Relaxed point defects in La2Pd2S5 (P42/m)

Each is one defect in a periodic cell, named by the atoms that it adds and removes. Nearby atoms may have rearranged, and its site needn't be the most stable one. Unless it was free, the lattice is the bulk crystal's, which may come from another functional.

One S vacancy (La16Pd16S39), relaxed in r2SCAN+rVV10:
71
Lattice="7.778 7.778 -6.5812 15.5561 0 -13.1624 -15.5561 -15.5561 0" pbc="T T T"
S 9.287 -4.675 -18.055
S 17.123 3.191 -18.072
Pd 4.65 -10.251 -16.455
Pd 12.404 -2.503 -16.483
La 14.66 2.085 -16.385
La 6.786 -5.458 -16.349
S 9.336 -4.56 -14.864
S 17.123 3.204 -14.896
S 3.205 -9.414 -14.757
S 10.948 -1.613 -14.797
S 12.339 1.558 -14.751
S 4.574 -6.211 -14.719
La 13.236 -0.992 -13.267
Pd 2.452 -10.983 -13.169
La 5.693 -8.674 -13.231
La 2.123 -6.919 -13.171
Pd 10.244 -3.164 -13.168
Pd 13.083 3.128 -13.16
Pd 5.275 -4.625 -13.133
La 9.868 0.884 -13.119
S 3.215 -9.405 -11.597
S 12.453 1.509 -11.56
S -1.605 -10.956 -11.485
S 0 -7.778 -11.533
S 4.587 -6.211 -11.544
S 1.605 -4.6 -11.485
S 10.956 -1.605 -11.55
S 7.778 0 -11.501
S 6.152 -3.215 -11.437
S 9.405 3.215 -11.437
Pd -3.164 -10.244 -9.866
La 0.884 -9.868 -9.915
La -0.884 -5.688 -9.915
Pd 3.164 -5.312 -9.866
Pd 4.573 -2.452 -9.866
La 8.637 -2.123 -9.864
La 6.919 2.123 -9.864
Pd 10.983 2.452 -9.866
S 6.142 -3.205 -8.278
S 9.414 3.205 -8.278
S -1.613 -10.948 -8.237
S -4.56 -9.336 -8.17
S 0 -7.778 -8.227
S -3.17 -6.165 -8.216
S 1.613 -4.608 -8.237
S 7.778 0 -8.227
S 4.573 1.636 -8.175
S 3.204 -1.567 -8.138
La -5.458 -6.786 -6.685
Pd -5.305 -10.906 -6.579
Pd -2.466 -4.614 -6.587
Pd 2.503 -3.153 -6.551
La 5.655 -0.859 -6.589
La 2.085 0.896 -6.649
Pd 5.326 3.205 -6.587
La -2.09 -8.662 -6.538
S -4.675 -9.287 -4.979
S -3.178 -6.173 -4.968
S 3.191 -1.567 -4.963
S 4.563 1.627 -5.016
S -9.287 -10.881 -4.893
S -1.567 -3.191 -4.909
S 0 0 -4.936
Pd -4.65 -5.305 -3.293
Pd 3.153 2.503 -3.32
La -6.786 -10.098 -3.186
La 0.896 -2.085 -3.222
S -7.778 -7.778 -1.969
S -9.336 -10.996 -1.702
S -1.567 -3.204 -1.734
S 0 0 -1.322
